Relaxed surfaces of CsAlS2 (C2/c)

Miller indices refer to the conventional cell with roughly a = 7.5 Å, b = 12.2 Å, c = 6.0 Å, beta = 113.0°. A slab's termination, or an adsorbate's site, needn't be the most stable one. Unless it was free, the lattice is the bulk crystal's, which may come from another functional.

A (010) slab (6 Al, 6 Cs and 12 S atoms), relaxed in r2SCAN:
24
Lattice="5.7902 0 0 2.853 6.9799 0 0 0 32.4096" pbc="T T F"
Cs 1.448 0 8.32
S 4.333 2.234 8.792
S 7.206 4.746 8.792
Al 2.874 3.49 9.961
Al 5.769 3.49 9.994
S 1.442 2.253 11.194
S 4.306 4.727 11.194
Cs 4.343 0 11.833
Cs 2.874 3.49 14.376
S 5.765 1.239 14.998
S 5.773 5.741 14.998
Al 1.448 0 16.173
Al 4.343 0 16.237
S 2.87 1.239 17.412
S 2.878 5.741 17.412
Cs 5.769 3.49 18.033
Cs 1.448 0 20.577
S 4.337 2.253 21.215
S 7.201 4.727 21.215
Al 2.874 3.49 22.415
Al 5.769 3.49 22.448
S 1.438 2.234 23.618
S 4.31 4.746 23.618
Cs 4.343 0 24.089

A (110) slab (6 Al, 6 Cs and 12 S atoms), relaxed in r2SCAN:
24
Lattice="5.7902 0 0 1.4265 7.1137 0 0 0 32.8448" pbc="T T F"
Cs 5.676 3.183 8.462
S 1.366 6.533 8.647
S 2.831 1.591 9.829
Al 2.838 7.006 10.275
Al 5.731 7.058 10.308
S 4.309 5.395 10.868
S 5.779 0.431 11.95
Cs 1.455 3.79 12.523
Cs 4.336 6.985 14.243
S 4.339 3.242 14.752
S 1.443 5.35 15.939
Al 2.916 3.717 16.437
Al 5.811 3.662 16.407
S 1.494 2.029 16.906
S 4.388 4.137 18.093
Cs 4.391 0.393 18.601
Cs 1.483 3.589 20.322
S 2.948 6.948 20.895
S 4.419 1.984 21.977
Al 2.996 0.321 22.537
Al 0.099 0.373 22.57
S 5.896 5.788 23.016
S 1.572 0.846 24.198
Cs 3.051 4.195 24.382

A (130) slab (6 Al, 6 Cs and 12 S atoms), relaxed in r2SCAN:
24
Lattice="5.7902 0 0 -1.5107 12.1673 0 0 0 26.8332" pbc="T T F"
S 5.729 0.42 8.227
S 1.346 10.441 9.546
Cs -0.096 3.586 9.824
Al -0.111 12.142 9.843
Al 2.785 12.153 9.874
Cs 4.24 8.492 10.131
S 2.833 1.649 10.358
S 4.251 11.729 11.566
S 1.408 6.494 11.712
S 4.345 4.46 13.104
Cs 1.379 10.185 13.178
Al 2.875 6.145 13.395
Al -0.022 6.177 13.438
Cs 1.474 2.137 13.655
S 4.298 7.862 13.729
S 1.445 5.828 15.121
S 4.393 0.593 15.268
S 0.02 10.673 16.476
Cs 4.403 3.831 16.702
Al 0.068 0.169 16.96
Al 2.964 0.181 16.99
Cs 2.949 8.736 17.01
S 1.507 1.881 17.287
S 2.914 11.902 18.606
